Relaxed crystal structures

NiSi64 (R-3m), relaxed in r2SCAN:
{"group": "R-3m", "cell": {"a": 15.41, "c": 18.908}, "sites": [["Ni", "3a", 0, 0, 0], ["Si", "6c", 0, 0, 0.1865], ["Si", "6c", 0, 0, 0.3116], ["Si", "18h", 0.0832, 0.9168, 0.3539], ["Si", "18h", 0.0832, 0.9168, 0.4788], ["Si", "18h", 0.0839, 0.9161, 0.8535], ["Si", "18h", 0.0852, 0.9148, 0.978], ["Si", "18h", 0.1664, 0.8336, 0.6439], ["Si", "18h", 0.1665, 0.8335, 0.1473], ["Si", "36i", 0.0003, 0.2502, 0.687], ["Si", "36i", 0.0004, 0.2505, 0.8117]]}
